Relaxed crystal structures

Ag2Al2Se3S (C2), relaxed in HSE06+D3:
{"group": "C2", "cell": {"a": 12.055, "b": 5.908, "c": 5.821, "beta": 118.42}, "sites": [["Ag", "4c", 0.1167, 0, 0.8428], ["Al", "4c", 0.1233, 0.4897, 0.377], ["Se", "2a", 0, 0.7093, 0], ["Se", "4c", 0.2542, 0.7348, 0.7221], ["S", "2b", 0, 0.2953, 0.5]]}

BeAl2SiN4 (I-42m), relaxed in HSE06+D3:
{"group": "I-42m", "cell": {"a": 4.178, "c": 8.379}, "sites": [["Be", "2a", 0, 0, 0], ["Al", "4d", 0, 0.5, 0.25], ["Si", "2b", 0, 0, 0.5], ["N", "8i", 0.2448, 0.2448, 0.3835]]}

BeAl2SiN4 (Pc), relaxed in HSE06+D3:
{"group": "Pn", "cell": {"a": 5.936, "b": 5.134, "c": 4.771, "beta": 90.05}, "sites": [["Al", "2a", 0.25, 0.3393, 0], ["Be", "2a", 0.7508, 0.3279, 0.0048], ["Al", "2a", 0.5016, 0.8373, 0.0001], ["Si", "2a", 0.0008, 0.8288, 0.0043], ["N", "2a", 0.2629, 0.3405, 0.3939], ["N", "2a", 0.7389, 0.3214, 0.3726], ["N", "2a", 0.4926, 0.8476, 0.3946], ["N", "2a", 0.01, 0.8211, 0.3686]]}

BeAl2SiN4 (I-4), relaxed in HSE06+D3:
{"group": "I-4", "cell": {"a": 4.188, "c": 8.301}, "sites": [["Al", "2a", 0, 0, 0], ["Al", "2c", 0, 0.5, 0.25], ["Be", "2d", 0, 0.5, 0.75], ["Si", "2b", 0, 0, 0.5], ["N", "8g", 0.2723, 0.2537, 0.1239]]}

CuAl2AsSe2 (I-4m2), relaxed in HSE06+D3:
{"group": "I-4m2", "cell": {"a": 3.912, "c": 16.756}, "sites": [["Cu", "2a", 0, 0, 0], ["Al", "4e", 0, 0, 0.3342], ["As", "2c", 0, 0.5, 0.25], ["Se", "4f", 0, 0.5, 0.5827]]}
